Relaxed structures: Cs2Zn3N2Se

Hydrostatic pressure was applied to Cs2Zn3N2Se. The atoms and the lattice relaxed at each pressure.

Cs2Zn3N2Se (P6/mmm), at 1.5 GPa, relaxed in PBE (GPAW):
{"group": "P6/mmm", "cell": {"a": 6.276, "c": 6.736}, "sites": [["Cs", "2d", "1/3", "2/3", 0.5], ["N", "2c", "1/3", "2/3", 0], ["Se", "1b", 0, 0, 0.5], ["Zn", "3f", 0, 0.5, 0]]}

Cs2Zn3N2Se (P6/mmm), at 3 GPa, relaxed in PBE (GPAW):
{"group": "P6/mmm", "cell": {"a": 6.233, "c": 6.51}, "sites": [["Cs", "2d", "1/3", "2/3", 0.5], ["N", "2c", "1/3", "2/3", 0], ["Se", "1b", 0, 0, 0.5], ["Zn", "3f", 0, 0.5, 0]]}

Cs2Zn3N2Se (P6/mmm), at 4.5 GPa, relaxed in PBE (GPAW):
{"group": "P6/mmm", "cell": {"a": 6.194, "c": 6.351}, "sites": [["Cs", "2d", "1/3", "2/3", 0.5], ["N", "2c", "1/3", "2/3", 0], ["Se", "1b", 0, 0, 0.5], ["Zn", "3f", 0, 0.5, 0]]}
